Relaxed structures from a DFT study of a free-standing 0.79 nm diameter [100] nanowire of NiAl (Pm-3m); 12 atoms per repeat

They can include metastable forms, forms that only their symmetry keeps from distorting, and reference structures, such as a clean host or a free molecule. Many lattices were held, and may come from another functional.

A wire (6 Al and 6 Ni atoms), relaxed in PBEsol:
12
Lattice="2.8616 0 0 0 18.3 0 0 -9.15 15.8483" pbc="T F F"
Ni 0 3.88 4.567
Al 1.431 5.382 5.735
Al 1.431 2.415 5.765
Ni 0 1.217 7.23
Ni 0 3.891 7.24
Ni 0 6.638 7.237
Al 1.431 5.264 8.613
Al 1.431 8.001 8.614
Al 1.431 2.386 8.731
Ni 0 3.889 9.987
Ni 0 6.671 10.02
Al 1.431 5.266 11.35

A wire (6 Al and 6 Ni atoms), relaxed in r2SCAN:
12
Lattice="2.8616 0 0 0 18.3 0 0 -9.15 15.8483" pbc="T F F"
Ni 0 3.875 4.557
Al 1.431 5.373 5.74
Al 1.431 2.42 5.769
Ni 0 1.211 7.227
Ni 0 3.892 7.24
Ni 0 6.641 7.239
Al 1.431 5.266 8.617
Al 1.431 7.99 8.618
Al 1.431 2.392 8.724
Ni 0 3.889 9.994
Ni 0 6.679 10.025
Al 1.431 5.272 11.34

A wire (6 Al and 6 Ni atoms, net moment 1 μB), relaxed in r2SCAN:
12
Lattice="2.8616 0 0 0 18.3 0 0 -9.15 15.8483" pbc="T F F"
Ni 0 3.879 4.553
Al 1.431 5.374 5.741
Al 1.431 2.422 5.771
Ni 0 1.21 7.23
Ni 0 3.888 7.237
Ni 0 6.634 7.24
Al 1.431 5.267 8.618
Al 1.431 7.991 8.617
Al 1.431 2.394 8.727
Ni 0 3.891 9.989
Ni 0 6.679 10.025
Al 1.431 5.271 11.341
